Relaxed structures from a DFT study of these cases:
- W on Ga's site with added F near the interface of amorphous SiO2 on amorphous InGaZnO4 (model 2)
- W on Ga's site near the interface of amorphous SiO2 on amorphous InGaZnO4 (model 2)

They can include metastable forms and reference structures, such as a clean host or a free molecule. Learned potentials proposed many of the starting structures, and made any amorphous part.

A periodic cell (FGa19In20O150Si35WZn20, charge +2), relaxed in r2SCAN:
246
Lattice="11 0 0 0 11 0 0 0 26.7144" pbc="T T T"
In 8.292 5.676 0.032
O 1.327 6.944 0.081
In 0 9.099 0.092
O 3.603 9.103 0.144
Zn 8.993 1.134 0.234
O 6.988 1.367 0.172
Zn 10.698 3.425 0.569
O 7.253 3.864 0.56
O 6.647 6.842 0.71
O 6.822 9.428 0.882
Zn 5.891 0.087 1.005
O 9.742 10.56 1.014
Ga 2.574 10.535 1.123
Zn 2.813 7.652 1.216
O 9.879 7.846 1.364
Zn 0.027 6.3 1.647
Zn 2.348 2.57 1.696
O 9.555 2.384 1.812
O 3.911 6.235 1.75
O 1.539 9.116 1.808
O 4.238 0.034 1.854
O 0.985 4.138 1.931
O 9.147 5.355 2.037
O 1.614 0.851 2.138
In 8.53 9.218 2.239
Zn 10.543 0.709 2.486
In 7.937 3.433 2.642
In 5.718 6.651 2.597
O 3.394 3.304 3.087
O 1.219 6.721 3.17
In 2.789 5.284 3.254
O 6.621 2.001 3.393
O 7.489 7.671 3.351
Ga 4.561 10.201 3.52
O 6.815 5.093 3.604
Ga 1.615 8.495 3.626
O 8.957 10.785 3.568
In 0.114 3.541 3.735
Ga 8.564 6.079 3.676
O 3.54 8.666 3.7
O 6.374 10.173 3.755
Zn 4.81 2.356 3.952
Zn 1.936 0.73 4.208
O 0.217 1.592 4.292
Ga 7.37 0.644 4.445
O 9.249 4.053 4.377
O 4.442 6.204 4.439
O 3.858 0.592 4.506
O 0.958 9.923 4.621
O 1.567 4.563 5.101
Zn 6.918 8.7 5.089
Zn 10.088 0.05 5.186
O 9.447 6.729 5.175
Ga 5.814 5.167 5.325
Ga 3.783 7.682 5.492
O 4.685 3.602 5.605
O 1.86 7.715 5.631
O 8.639 1.323 5.662
O 6.652 6.833 5.984
O 5.011 9.031 5.969
Ga 2.839 3.489 6.056
O 6.173 0.925 6.234
In 0.353 6.265 6.154
O 8.291 9.599 6.167
O 2.469 1.688 6.389
In 9.134 3.188 6.429
O 7.238 4.388 6.367
Ga 1.169 9.428 6.481
In 4.297 0.08 6.566
Ga 8.261 6.06 6.611
O 0.027 10.889 6.916
Zn 6.216 2.745 7.022
O 4.101 6.633 7.087
O 9.808 5.137 7.208
Zn 7.836 0.342 7.339
O 2.716 9.905 7.373
Ga 0.947 1.359 7.467
Zn 5.718 7.734 7.496
O 10.934 8.294 7.476
O 10.877 2.822 7.576
Ga 9.128 8.841 7.589
O 2.695 3.971 7.818
O 7.954 2.26 8.085
O 8.296 7.231 8.119
Ga 2.996 5.759 8.202
O 1.173 6.096 8.24
O 5.249 3.397 8.572
Zn 0.118 4.428 8.676
O 4.445 0.701 8.758
Zn 3.328 2.36 8.779
O 8.476 10.04 8.848
O 5.585 8.911 8.94
O 1.645 1.323 9.198
Ga 0.684 7.861 9.235
In 3.684 9.731 9.25
O 6.859 5.383 9.327
O 2.573 7.882 9.627
Ga 8.716 6.199 9.663
Ga 8.437 2.746 9.767
O 3.967 5.498 9.801
W 5.557 4.443 10.026
O 9.365 4.421 10.06
O 10.341 7.037 10.16
O 0.47 9.583 10.161
Zn 9.756 10.593 10.241
O 9.73 1.559 10.341
In 7.066 9.068 10.359
Ga 0.514 1.936 10.489
O 6.801 2.929 10.71
O 3.955 2.97 10.707
O 0.967 3.756 10.706
In 5.092 1.209 10.86
O 6.67 0.023 11.108
Ga 3.368 6.999 11.067
O 7.883 7.126 11.064
F 5.14 7.363 11.075
O 3.726 10.532 11.283
Ga 2.617 3.884 11.582
O 8.829 9.606 11.668
Zn 10.477 4.652 11.796
In 1.664 10.118 11.762
O 5.678 4.896 11.878
O 0.963 1.108 12.067
O 2.786 5.644 12.189
In 9.723 7.827 12.181
O 2.806 8.223 12.414
Zn 6.895 3.454 12.728
In 6.71 6.62 12.742
O 10.839 6.223 12.768
O 6.199 8.731 12.761
In 7.371 10.49 13.002
O 5.7 2.163 13.33
O 2.616 3.349 13.333
Zn 1.411 7.065 13.311
O 0.353 8.983 13.322
In 4.288 9.491 13.254
O 8.114 4.767 13.378
O 10.373 3.527 13.534
O 8.729 0.771 13.808
In 0.921 2.129 13.86
O 8.382 7.385 13.899
O 2.384 10.514 13.863
In 3.471 5.043 14.177
O 5.228 6.261 14.302
O 5.578 10.792 14.255
Si 9.22 4.217 14.482
Si 1.054 9.861 14.511
Si 5.437 1.344 14.703
O 0.038 0.086 14.921
Si 9.388 0.068 15.081
O 2.226 6.526 15.088
O 8.801 9.566 15.16
O 3.942 1.607 15.256
Si 8.228 8.07 15.343
O 8.396 3.138 15.353
O 4.043 8.325 15.469
Si 5.292 7.248 15.616
O 1.491 2.634 15.714
O 9.827 5.189 15.657
O 6.639 8.084 15.718
O 1.42 8.944 15.785
O 6.459 1.595 15.937
Si 2.549 7.818 16.039
O 3.786 4.062 16.145
Si 3.003 2.53 16.166
O 9.013 0.819 16.445
Si 7.94 2.03 16.42
O 8.975 7.408 16.592
O 5.003 6.285 16.869
Si 9.413 5.922 17.059
Si 4.583 4.82 17.41
O 2.674 7.602 17.609
O 3.041 2.057 17.684
O 5.878 4.001 17.82
O 8.181 5.194 17.819
O 7.976 2.567 17.934
O 10.575 6.121 18.163
O 0.677 0.842 18.433
Si 7.368 3.956 18.466
O 3.597 4.911 18.656
Si 1.935 1.834 18.83
Si 2.604 7.97 19.193
O 1.322 3.243 19.311
O 9.833 9.816 19.276
O 2.996 9.51 19.451
Si 10.817 0.086 19.599
Si 10.864 6.572 19.706
O 1.134 7.565 19.694
O 2.847 1.138 19.974
O 3.643 7.088 20.044
O 7.345 3.941 20.072
Si 3.776 5.492 20.174
O 9.896 1.157 20.415
O 9.698 7.453 20.417
Si 2.546 10.649 20.522
O 0.12 5.216 20.568
Si 9.286 9.006 20.617
O 0.95 10.53 20.632
Si 1.231 4.042 20.714
O 5.229 5.246 20.759
O 7.701 9.038 20.999
O 2.642 4.77 21.058
Si 6.493 4.463 21.352
O 0.963 2.916 21.845
Si 9.381 0.587 21.853
O 9.824 9.978 21.864
O 7.761 0.516 21.982
O 3.209 10.523 21.96
O 7.383 5.481 22.202
O 5.922 3.246 22.256
O 5.654 9.82 22.347
Si 7.244 9.977 22.27
O 10.034 1.515 23.002
Si 4.411 10.593 23.008
Si 0.456 2.267 23.222
O 4.926 1.072 23.388
O 9.629 4.936 23.431
O 8.87 7.354 23.389
Si 8.271 5.843 23.493
Si 5.358 2.601 23.607
O 7.846 9.665 23.758
O 1.392 1.198 24.037
O 3.992 3.314 24.191
O 0.485 3.459 24.311
O 3.857 9.879 24.343
O 0.936 5.994 24.386
Si 8.894 8.608 24.409
Si 10.774 4.873 24.54
O 6.491 2.773 24.772
O 7.502 5.574 24.863
O 3.173 7.332 24.938
O 10.324 9.138 24.874
O 5.6 8.301 25.416
Si 4.02 8.656 25.363
Si 2.073 6.283 25.497
Si 1.209 1.219 25.656
Si 3.496 3.441 25.717
O 8.189 8.076 25.816
O 2.802 4.877 25.946
O 10.207 4.903 26.093
O 10.782 1.765 26.201
O 2.393 2.299 26.269
O 1.535 10.759 26.278
Si 6.38 2.823 26.389
Si 6.742 8.2 26.528
O 4.774 3.086 26.696

A periodic cell (FGa19In20O150Si35WZn20, charge +2), relaxed in r2SCAN:
246
Lattice="11 0 0 0 11 0 0 0 26.7144" pbc="T T T"
In 8.259 5.64 -0.001
O 1.317 6.936 0.084
In 10.996 9.085 0.105
Zn 8.974 1.124 0.231
O 6.968 1.337 0.171
O 3.617 9.089 0.159
O 7.247 3.83 0.539
Zn 10.687 3.414 0.569
O 6.626 6.81 0.7
O 6.83 9.403 0.87
Zn 5.878 0.048 1.004
O 9.731 10.553 1.008
Ga 2.575 10.523 1.123
Zn 2.806 7.64 1.219
O 9.891 7.858 1.414
Zn 0.007 6.282 1.638
Zn 2.339 2.567 1.692
O 3.903 6.219 1.746
O 9.54 2.377 1.809
O 1.533 9.109 1.802
O 4.229 0.033 1.863
O 0.971 4.129 1.935
O 9.12 5.35 2.026
O 1.603 0.845 2.129
In 8.526 9.226 2.246
Zn 10.539 0.714 2.47
In 7.933 3.435 2.636
In 5.708 6.641 2.589
O 3.375 3.295 3.096
O 1.209 6.706 3.157
In 2.781 5.278 3.253
O 7.477 7.669 3.343
O 6.616 2.023 3.417
Ga 4.554 10.197 3.531
O 6.809 5.09 3.601
Ga 1.593 8.482 3.614
O 8.954 10.813 3.561
Ga 8.56 6.08 3.673
O 3.524 8.662 3.679
O 6.373 10.193 3.726
In 0.117 3.546 3.751
Zn 4.799 2.359 3.959
Zn 1.933 0.72 4.173
O 0.228 1.596 4.296
Ga 7.372 0.656 4.444
O 9.251 4.061 4.385
O 4.435 6.199 4.433
O 3.842 0.593 4.511
O 0.947 9.923 4.603
O 1.563 4.571 5.124
Zn 6.904 8.703 5.056
Zn 10.094 0.075 5.175
O 9.434 6.722 5.187
Ga 5.811 5.161 5.311
Ga 3.763 7.687 5.463
O 4.682 3.608 5.616
O 1.843 7.71 5.603
O 8.642 1.344 5.674
O 5.002 9.043 5.913
O 6.643 6.829 5.968
Ga 2.842 3.522 6.096
O 8.291 9.602 6.101
O 6.174 0.931 6.24
In 0.343 6.256 6.165
O 2.498 1.719 6.445
O 7.231 4.391 6.37
In 9.127 3.212 6.451
Ga 1.169 9.43 6.456
In 4.288 0.095 6.566
Ga 8.241 6.071 6.628
O 0.042 10.9 6.905
Zn 6.21 2.755 7.03
O 4.066 6.663 7.073
Zn 7.852 0.381 7.319
O 9.78 5.165 7.259
O 2.722 9.877 7.347
Zn 5.696 7.733 7.438
O 10.941 8.275 7.431
Ga 0.943 1.379 7.473
Ga 9.154 8.839 7.494
O 10.893 2.861 7.558
O 2.732 4.024 7.857
O 7.946 2.288 8.124
O 8.271 7.281 8.127
Ga 2.998 5.822 8.249
O 1.156 6.097 8.259
O 5.266 3.37 8.611
O 4.402 0.69 8.738
Zn 0.094 4.43 8.735
O 8.563 10.089 8.741
Zn 3.315 2.38 8.783
O 5.578 8.903 8.877
O 1.628 1.363 9.207
Ga 0.675 7.832 9.216
In 3.666 9.687 9.221
O 6.911 5.329 9.302
O 2.585 7.824 9.636
Ga 8.701 6.203 9.673
Ga 8.414 2.752 9.822
O 4.069 5.584 9.803
W 5.58 4.45 10.041
O 9.354 4.423 10.105
In 7.199 9.101 10.115
O 0.507 9.581 10.051
O 10.304 7.068 10.155
Zn 9.821 10.605 10.183
O 9.726 1.562 10.352
Ga 0.51 1.951 10.526
O 0.945 3.773 10.738
In 5.042 1.145 10.804
O 6.79 2.93 10.838
O 3.991 2.995 10.753
O 6.684 10.996 10.898
O 7.839 7.201 11.031
Ga 3.401 7.024 11.128
F 5.133 7.625 11.201
O 3.673 10.503 11.225
Ga 2.585 3.864 11.618
O 8.832 9.604 11.572
In 1.622 10.06 11.723
O 5.751 5.067 11.839
Zn 10.369 4.615 11.917
O 0.975 1.057 12.054
O 2.933 5.599 12.227
In 9.761 7.84 12.196
O 2.781 8.229 12.456
O 10.916 6.239 12.741
In 6.644 6.876 12.714
Zn 6.895 3.68 12.771
In 7.374 10.606 12.827
O 6.135 8.954 13.162
O 0.305 9.083 13.216
O 2.625 3.277 13.335
O 8.377 4.751 13.292
In 4.227 9.678 13.265
O 5.42 0.64 13.395
Zn 1.567 6.817 13.356
O 10.472 3.404 13.592
O 8.783 0.672 13.786
In 1.012 2.01 13.898
O 8.363 7.432 13.869
O 2.377 10.542 13.891
O 5.495 3.233 14.018
In 3.867 4.79 14.125
O 5.354 6.316 14.3
Si 9.307 4.114 14.497
Si 1.047 9.802 14.473
Si 5.352 1.726 14.632
O 0.077 0.032 14.97
Si 9.425 0.001 15.09
O 2.458 6.389 15.06
O 8.315 3.11 15.29
O 8.913 9.497 15.275
O 3.917 1.572 15.352
Si 8.26 8.037 15.367
O 4.09 8.363 15.483
Si 5.335 7.28 15.628
O 1.417 8.761 15.639
O 6.491 1.383 15.743
O 9.916 5.032 15.709
O 1.455 2.543 15.779
O 6.695 8.08 15.829
Si 2.615 7.722 15.982
O 3.718 4.034 16.207
Si 7.895 1.96 16.338
Si 2.957 2.508 16.253
O 9.037 0.824 16.407
O 9.022 7.269 16.541
O 4.979 6.272 16.837
Si 9.443 5.805 17.068
Si 4.537 4.829 17.417
O 2.668 7.59 17.573
O 3.03 2.038 17.769
O 5.829 3.995 17.804
O 8.193 5.081 17.8
O 7.835 2.468 17.861
O 10.56 6.042 18.207
Si 7.318 3.879 18.43
O 0.655 0.842 18.482
O 3.574 4.935 18.677
Si 1.911 1.826 18.899
Si 2.589 7.964 19.153
O 9.796 9.812 19.301
O 1.312 3.247 19.362
O 2.963 9.512 19.409
Si 10.794 0.068 19.631
Si 10.86 6.557 19.724
O 1.119 7.559 19.656
O 7.296 3.86 20.039
O 3.624 7.108 20.044
O 2.802 1.121 20.055
Si 3.776 5.514 20.19
O 9.696 7.443 20.433
O 9.886 1.142 20.458
Si 2.518 10.604 20.532
O 0.139 5.233 20.629
Si 9.271 8.99 20.643
O 0.923 10.476 20.648
Si 1.243 4.055 20.759
O 5.241 5.271 20.75
O 7.689 9.018 21.033
O 2.662 4.777 21.091
Si 6.483 4.435 21.323
Si 9.374 0.569 21.894
O 0.968 2.927 21.887
O 9.81 9.958 21.897
O 7.755 0.496 22.034
O 3.195 10.414 21.957
O 7.424 5.427 22.152
O 5.887 3.248 22.25
Si 7.241 9.953 22.309
O 5.653 9.797 22.391
O 10.034 1.502 23.036
Si 4.386 10.565 23.008
Si 0.455 2.259 23.249
O 4.86 1.07 23.334
O 9.64 4.904 23.433
O 8.863 7.317 23.384
Si 8.273 5.8 23.467
Si 5.321 2.585 23.59
O 7.846 9.626 23.794
O 1.395 1.185 24.051
O 3.968 3.307 24.193
O 0.487 3.442 24.351
O 0.935 5.982 24.389
Si 8.897 8.559 24.418
O 3.851 9.884 24.37
Si 10.775 4.862 24.549
O 6.457 2.719 24.759
O 7.481 5.522 24.822
O 3.169 7.328 24.948
O 10.326 9.083 24.887
O 5.601 8.287 25.411
Si 4.022 8.649 25.372
Si 2.068 6.277 25.502
Si 1.205 1.204 25.669
Si 3.483 3.433 25.721
O 8.192 8.006 25.823
O 2.794 4.87 25.957
O 10.197 4.903 26.1
O 10.777 1.745 26.215
O 2.384 2.29 26.282
O 1.535 10.742 26.282
Si 6.361 2.789 26.377
Si 6.741 8.17 26.524
O 4.763 3.073 26.696

A periodic cell (FGa19In20O150Si35WZn20, charge +1, net moment 1 μB), relaxed in r2SCAN:
246
Lattice="11 0 0 0 11 0 0 0 26.7144" pbc="T T T"
In 8.268 5.653 0.019
O 6.959 1.334 0.146
O 1.321 6.943 0.067
O 3.598 9.081 0.149
In 10.998 9.07 0.089
Zn 8.964 1.103 0.223
O 7.237 3.836 0.525
Zn 10.669 3.399 0.571
O 6.628 6.826 0.692
O 6.834 9.416 0.868
Zn 5.891 0.068 1.046
O 9.736 10.536 0.998
Ga 2.566 10.521 1.116
Zn 2.795 7.636 1.234
O 9.871 7.821 1.356
Zn 0.006 6.261 1.642
Zn 2.314 2.576 1.696
O 3.907 6.22 1.739
O 9.505 2.352 1.775
O 1.517 9.11 1.795
O 4.22 0.024 1.857
O 0.946 4.125 1.924
O 9.11 5.336 2.028
O 1.592 0.845 2.109
In 8.539 9.205 2.241
Zn 10.525 0.72 2.466
In 7.924 3.426 2.631
In 5.71 6.652 2.59
O 3.392 3.303 3.063
O 1.217 6.709 3.138
In 2.794 5.281 3.26
O 7.49 7.66 3.343
O 6.604 2.001 3.386
Ga 4.543 10.193 3.532
O 6.796 5.084 3.599
Ga 1.584 8.484 3.617
O 8.949 10.804 3.552
Ga 8.556 6.052 3.692
O 3.514 8.659 3.666
O 6.364 10.187 3.718
In 0.129 3.572 3.783
Zn 4.793 2.358 3.949
Zn 1.921 0.718 4.157
O 0.219 1.601 4.275
Ga 7.366 0.649 4.436
O 9.233 4.061 4.379
O 4.434 6.205 4.436
O 3.828 0.596 4.502
O 0.933 9.931 4.596
O 1.585 4.576 5.13
Zn 6.902 8.698 5.051
Zn 10.092 0.082 5.168
O 9.418 6.717 5.206
Ga 5.808 5.162 5.311
Ga 3.754 7.69 5.463
O 4.687 3.6 5.614
O 1.838 7.724 5.596
O 8.636 1.348 5.663
O 4.992 9.048 5.906
O 6.635 6.833 5.975
Ga 2.849 3.52 6.106
O 8.281 9.605 6.102
O 6.168 0.931 6.231
In 0.336 6.253 6.174
O 7.222 4.395 6.377
O 2.502 1.718 6.463
In 9.12 3.216 6.455
Ga 1.164 9.431 6.455
In 4.276 0.102 6.559
Ga 8.228 6.076 6.647
O 0.034 10.902 6.904
Zn 6.203 2.755 7.023
O 4.056 6.67 7.077
Zn 7.844 0.38 7.31
O 9.754 5.165 7.298
Zn 5.683 7.745 7.436
O 10.939 8.276 7.44
O 2.713 9.884 7.352
Ga 0.939 1.374 7.479
Ga 9.153 8.843 7.492
O 10.892 2.86 7.56
O 2.739 4.024 7.87
O 7.941 2.283 8.127
O 8.263 7.295 8.147
Ga 2.995 5.824 8.254
O 1.154 6.095 8.274
O 5.276 3.374 8.618
O 4.405 0.698 8.739
Zn 0.092 4.428 8.737
O 8.564 10.096 8.741
Zn 3.305 2.377 8.788
O 5.572 8.901 8.885
O 1.621 1.356 9.217
Ga 0.675 7.83 9.221
In 3.663 9.692 9.222
O 6.915 5.33 9.319
O 2.585 7.825 9.646
Ga 8.71 6.197 9.675
Ga 8.415 2.75 9.823
O 4.077 5.592 9.808
W 5.578 4.452 10.047
O 9.352 4.417 10.127
In 7.208 9.089 10.106
O 0.502 9.576 10.062
O 10.315 7.055 10.172
Zn 9.822 10.604 10.18
O 9.721 1.558 10.367
Ga 0.504 1.949 10.534
In 5.06 1.15 10.781
O 6.79 2.923 10.845
O 3.992 3.001 10.755
O 0.943 3.769 10.755
O 6.685 10.978 10.908
O 7.851 7.194 11.045
Ga 3.404 7.028 11.131
F 5.139 7.625 11.22
O 3.679 10.513 11.235
Ga 2.588 3.863 11.621
O 8.842 9.6 11.58
In 1.626 10.061 11.723
Zn 10.38 4.619 11.917
O 5.745 5.059 11.858
O 0.972 1.055 12.065
O 2.937 5.6 12.234
In 9.772 7.836 12.199
O 2.787 8.231 12.466
In 6.654 6.871 12.721
Zn 6.903 3.669 12.763
O 10.915 6.233 12.771
In 7.385 10.594 12.829
O 6.143 8.944 13.189
O 0.313 9.084 13.231
O 2.638 3.277 13.343
O 8.367 4.751 13.319
In 4.239 9.69 13.25
O 5.446 0.63 13.424
Zn 1.576 6.817 13.358
O 10.472 3.402 13.602
O 8.782 0.662 13.812
In 1.019 2.014 13.9
O 8.372 7.435 13.885
O 2.387 10.548 13.904
O 5.517 3.228 14.037
In 3.894 4.789 14.11
O 5.371 6.315 14.32
Si 9.309 4.112 14.507
Si 1.059 9.806 14.481
Si 5.371 1.721 14.649
O 0.087 0.031 14.987
O 2.469 6.389 15.068
Si 9.436 10.996 15.109
O 8.332 3.104 15.316
O 8.935 9.491 15.309
O 3.93 1.572 15.362
Si 8.269 8.036 15.381
O 4.101 8.361 15.508
Si 5.347 7.283 15.642
O 9.923 5.028 15.721
O 1.43 8.767 15.652
O 6.498 1.385 15.777
O 1.465 2.547 15.784
O 6.707 8.083 15.854
Si 2.624 7.721 15.986
O 3.733 4.038 16.207
Si 2.969 2.516 16.25
O 9.048 0.817 16.43
Si 7.909 1.955 16.357
O 9.025 7.263 16.558
O 5.002 6.273 16.856
Si 9.449 5.801 17.075
Si 4.549 4.829 17.418
O 2.668 7.58 17.581
O 3.04 2.049 17.77
O 5.834 3.989 17.821
O 8.201 5.078 17.814
O 7.848 2.465 17.882
O 10.571 6.034 18.213
Si 7.325 3.877 18.442
O 0.66 0.843 18.468
O 3.578 4.935 18.676
Si 1.913 1.831 18.889
Si 2.59 7.962 19.154
O 9.798 9.811 19.283
O 1.308 3.249 19.354
O 2.969 9.511 19.409
Si 10.795 0.068 19.612
Si 10.864 6.557 19.725
O 1.118 7.567 19.662
O 2.8 1.123 20.048
O 7.307 3.862 20.051
O 3.617 7.105 20.054
Si 3.778 5.511 20.188
O 9.886 1.145 20.435
O 9.694 7.445 20.424
Si 2.517 10.606 20.525
O 0.147 5.237 20.634
Si 9.269 8.993 20.626
O 0.921 10.475 20.632
O 5.247 5.275 20.741
Si 1.245 4.052 20.756
O 7.685 9.023 21.009
O 2.669 4.765 21.088
Si 6.482 4.435 21.328
Si 9.367 0.575 21.871
O 0.966 2.917 21.873
O 9.806 9.965 21.875
O 7.747 0.502 21.997
O 3.188 10.422 21.953
O 5.871 3.244 22.237
O 7.411 5.426 22.168
Si 7.234 9.96 22.285
O 5.646 9.8 22.365
O 10.021 1.509 23.013
Si 4.384 10.563 23.002
Si 0.447 2.257 23.239
O 4.865 1.065 23.329
O 9.64 4.922 23.425
O 8.846 7.332 23.367
Si 8.271 5.811 23.474
Si 5.314 2.584 23.585
O 7.845 9.646 23.765
O 1.381 1.178 24.034
O 3.958 3.3 24.179
O 0.48 3.445 24.33
O 0.937 5.98 24.378
Si 8.889 8.575 24.404
O 3.847 9.876 24.356
Si 10.773 4.864 24.546
O 6.455 2.731 24.743
O 7.493 5.537 24.835
O 3.175 7.322 24.926
O 10.323 9.092 24.863
O 5.597 8.299 25.406
Si 4.016 8.645 25.369
Si 2.071 6.278 25.493
Si 1.198 1.199 25.657
Si 3.475 3.427 25.711
O 8.18 8.037 25.802
O 2.795 4.869 25.941
O 10.195 4.896 26.091
O 10.766 1.739 26.19
O 2.374 2.288 26.259
O 1.534 10.737 26.264
Si 6.359 2.792 26.365
Si 6.738 8.187 26.522
O 4.758 3.067 26.676

A periodic cell (FGa19In20O150Si35WZn20, charge +2), relaxed in HSE06:
246
Lattice="11 0 0 0 11 0 0 0 26.7144" pbc="T T T"
O 1.33 6.923 0.075
O 3.611 9.098 0.119
In 10.977 9.107 0.093
Zn 8.946 1.124 0.202
O 6.929 1.32 0.162
O 7.214 3.812 0.548
Zn 10.674 3.406 0.569
O 6.652 6.795 0.69
O 6.834 9.377 0.862
O 9.714 10.562 0.99
Zn 5.843 10.998 0.952
Ga 2.562 10.528 1.1
Zn 2.81 7.65 1.191
O 9.916 7.895 1.433
Zn 0.011 6.299 1.626
Zn 2.327 2.584 1.7
O 9.489 2.371 1.765
O 3.924 6.255 1.762
O 1.539 9.113 1.784
O 4.215 0.006 1.854
O 0.943 4.109 1.945
O 9.107 5.367 2.011
O 1.599 0.851 2.105
In 8.531 9.237 2.234
Zn 10.513 0.745 2.447
In 7.942 3.445 2.65
In 5.73 6.647 2.577
O 3.375 3.33 3.088
O 1.239 6.71 3.135
In 2.81 5.306 3.26
O 7.471 7.691 3.328
O 6.615 2.06 3.44
Ga 4.537 10.217 3.539
O 8.938 10.82 3.546
O 6.819 5.114 3.599
Ga 8.555 6.109 3.648
Ga 1.594 8.488 3.598
O 3.509 8.686 3.7
O 6.35 10.217 3.745
In 0.147 3.569 3.785
Zn 4.786 2.382 3.972
Zn 1.909 0.695 4.132
O 0.223 1.608 4.265
Ga 7.368 0.67 4.424
O 9.265 4.043 4.37
O 4.441 6.224 4.437
O 3.817 0.61 4.515
O 0.936 9.916 4.59
O 1.569 4.588 5.132
Zn 6.891 8.723 5.059
Zn 10.083 0.098 5.166
O 9.434 6.715 5.163
Ga 5.818 5.184 5.306
Ga 3.75 7.705 5.469
O 4.678 3.645 5.616
O 1.825 7.716 5.603
O 8.618 1.352 5.667
O 4.988 9.057 5.923
O 6.64 6.841 5.973
Ga 2.848 3.551 6.114
O 8.289 9.609 6.101
In 0.34 6.277 6.177
O 6.141 0.954 6.267
In 9.119 3.22 6.435
O 7.238 4.407 6.357
Ga 1.165 9.445 6.448
O 2.513 1.754 6.489
In 4.268 0.116 6.572
Ga 8.246 6.081 6.609
O 0.059 10.928 6.881
Zn 6.21 2.781 7.043
O 4.034 6.696 7.089
O 9.788 5.176 7.219
Zn 7.83 0.398 7.309
O 2.718 9.886 7.346
Zn 5.673 7.746 7.439
O 10.933 8.303 7.433
Ga 0.935 1.405 7.48
O 10.879 2.881 7.536
Ga 9.142 8.848 7.495
O 2.734 4.056 7.866
O 7.955 2.315 8.121
O 8.281 7.277 8.112
Ga 2.983 5.844 8.272
O 1.138 6.117 8.271
O 5.267 3.391 8.635
Zn 0.054 4.451 8.729
O 8.547 10.102 8.733
O 4.365 0.692 8.762
Zn 3.289 2.396 8.789
O 5.565 8.92 8.883
O 1.589 1.408 9.219
Ga 0.646 7.856 9.22
In 3.653 9.686 9.219
O 6.87 5.364 9.316
Ga 8.678 6.238 9.685
O 2.553 7.841 9.653
Ga 8.411 2.788 9.817
O 4.048 5.583 9.829
O 0.484 9.608 10.049
W 5.572 4.463 10.056
O 9.343 4.462 10.096
In 7.183 9.148 10.101
O 10.268 7.12 10.164
Zn 9.794 10.631 10.184
O 9.714 1.594 10.373
Ga 0.497 1.972 10.566
In 4.984 1.138 10.816
O 3.987 3.003 10.768
O 6.801 2.988 10.837
O 0.93 3.781 10.796
O 6.648 0.029 10.9
O 7.796 7.242 11.021
Ga 3.346 7.035 11.146
F 5.067 7.649 11.184
O 3.627 10.498 11.225
Ga 2.582 3.873 11.641
O 8.788 9.623 11.563
In 1.581 10.061 11.722
O 5.76 5.098 11.853
Zn 10.343 4.608 11.995
O 0.989 1.058 12.072
In 9.726 7.869 12.201
O 2.918 5.608 12.25
O 2.729 8.243 12.474
O 10.885 6.276 12.739
In 6.565 6.953 12.681
Zn 6.917 3.729 12.779
In 7.32 10.609 12.816
O 6.057 8.989 13.132
O 0.261 9.135 13.202
In 4.164 9.704 13.267
O 5.381 0.668 13.36
O 2.671 3.279 13.351
O 8.471 4.628 13.372
Zn 1.544 6.792 13.388
O 10.55 3.318 13.63
O 8.294 7.447 13.841
O 8.733 0.46 13.918
In 1.104 1.964 13.935
O 2.339 10.561 13.925
O 5.526 3.247 14.029
In 3.888 4.796 14.14
O 5.35 6.345 14.306
Si 1.014 9.793 14.482
Si 5.359 1.736 14.61
Si 9.395 3.986 14.568
O 0.066 -0.001 15.053
O 2.474 6.362 15.072
Si 9.425 10.835 15.209
O 3.94 1.588 15.355
O 8.454 2.973 15.405
Si 8.225 7.945 15.382
O 9.115 9.279 15.444
O 4.055 8.383 15.463
Si 5.321 7.332 15.615
O 1.387 8.7 15.594
O 6.498 1.341 15.692
O 10.03 4.932 15.743
O 1.516 2.562 15.802
O 6.657 8.184 15.778
Si 2.606 7.706 15.975
O 3.794 4.046 16.225
Si 3.014 2.533 16.277
Si 7.885 1.828 16.382
O 8.955 0.632 16.515
O 8.738 6.969 16.527
O 4.978 6.337 16.835
Si 9.502 5.677 17.092
Si 4.624 4.869 17.41
O 2.657 7.606 17.565
O 5.982 4.127 17.727
O 3.095 2.05 17.785
O 7.704 2.295 17.907
O 8.489 4.792 17.973
O 10.63 6.181 18.132
O 0.705 0.86 18.468
Si 7.369 3.76 18.471
O 3.687 4.91 18.69
Si 1.959 1.837 18.898
Si 2.627 7.978 19.143
O 9.835 9.834 19.262
O 1.357 3.255 19.353
O 3.002 9.525 19.393
Si 10.832 0.084 19.603
Si 10.897 6.597 19.683
O 1.177 7.571 19.689
O 3.686 7.121 19.998
O 2.837 1.128 20.057
O 7.225 3.753 20.067
Si 3.816 5.532 20.189
O 9.916 1.158 20.419
O 9.731 7.474 20.395
O 0.136 5.242 20.549
Si 2.549 10.61 20.516
Si 9.301 9.017 20.598
O 0.954 10.487 20.622
Si 1.255 4.087 20.731
O 5.251 5.287 20.814
O 7.72 9.041 20.984
O 2.658 4.833 21.061
Si 6.472 4.399 21.344
Si 9.397 0.589 21.851
O 0.98 2.98 21.88
O 9.833 9.982 21.852
O 3.222 10.41 21.938
O 7.783 0.508 21.997
O 7.455 5.374 22.138
O 5.861 3.23 22.273
O 5.689 9.811 22.349
Si 7.276 9.965 22.267
O 10.05 1.527 22.989
Si 4.416 10.547 22.984
Si 0.464 2.284 23.226
O 4.871 1.044 23.358
O 9.653 4.911 23.429
O 8.848 7.309 23.361
Si 8.28 5.788 23.451
Si 5.306 2.564 23.607
O 7.877 9.63 23.75
O 1.387 1.2 24.032
O 3.948 3.277 24.194
O 0.483 3.445 24.348
O 3.879 9.838 24.325
O 0.938 5.976 24.389
Si 8.899 8.549 24.393
Si 10.776 4.862 24.551
O 6.436 2.72 24.773
O 7.484 5.515 24.802
O 3.178 7.305 24.936
O 10.329 9.054 24.876
Si 4.03 8.626 25.349
O 5.604 8.259 25.414
Si 2.073 6.267 25.495
Si 1.188 1.216 25.649
Si 3.467 3.421 25.716
O 8.194 8.01 25.798
O 2.8 4.865 25.949
O 10.185 4.9 26.093
O 10.761 1.747 26.193
O 2.362 2.294 26.274
O 1.52 10.754 26.263
Si 6.331 2.774 26.387
Si 6.755 8.15 26.512
O 4.736 3.059 26.698
In 8.235 5.586 26.692
